Relaxed crystal structures

TaV2O (Cmcm), no spin, relaxed in r2SCAN:
{"group": "Cmcm", "cell": {"a": 2.909, "b": 9.741, "c": 6.802}, "sites": [["Ta", "4c", 0, 0.0458, 0.25], ["V", "8f", 0, 0.3411, 0.0702], ["O", "4c", 0, 0.7267, 0.25]]}

TaV2F (Cmcm), no spin, relaxed in r2SCAN:
{"group": "Cmcm", "cell": {"a": 3.163, "b": 10.668, "c": 6.7}, "sites": [["Ta", "4c", 0, 0.0144, 0.25], ["V", "8f", 0, 0.3673, 0.0595], ["F", "4c", 0, 0.6799, 0.25]]}
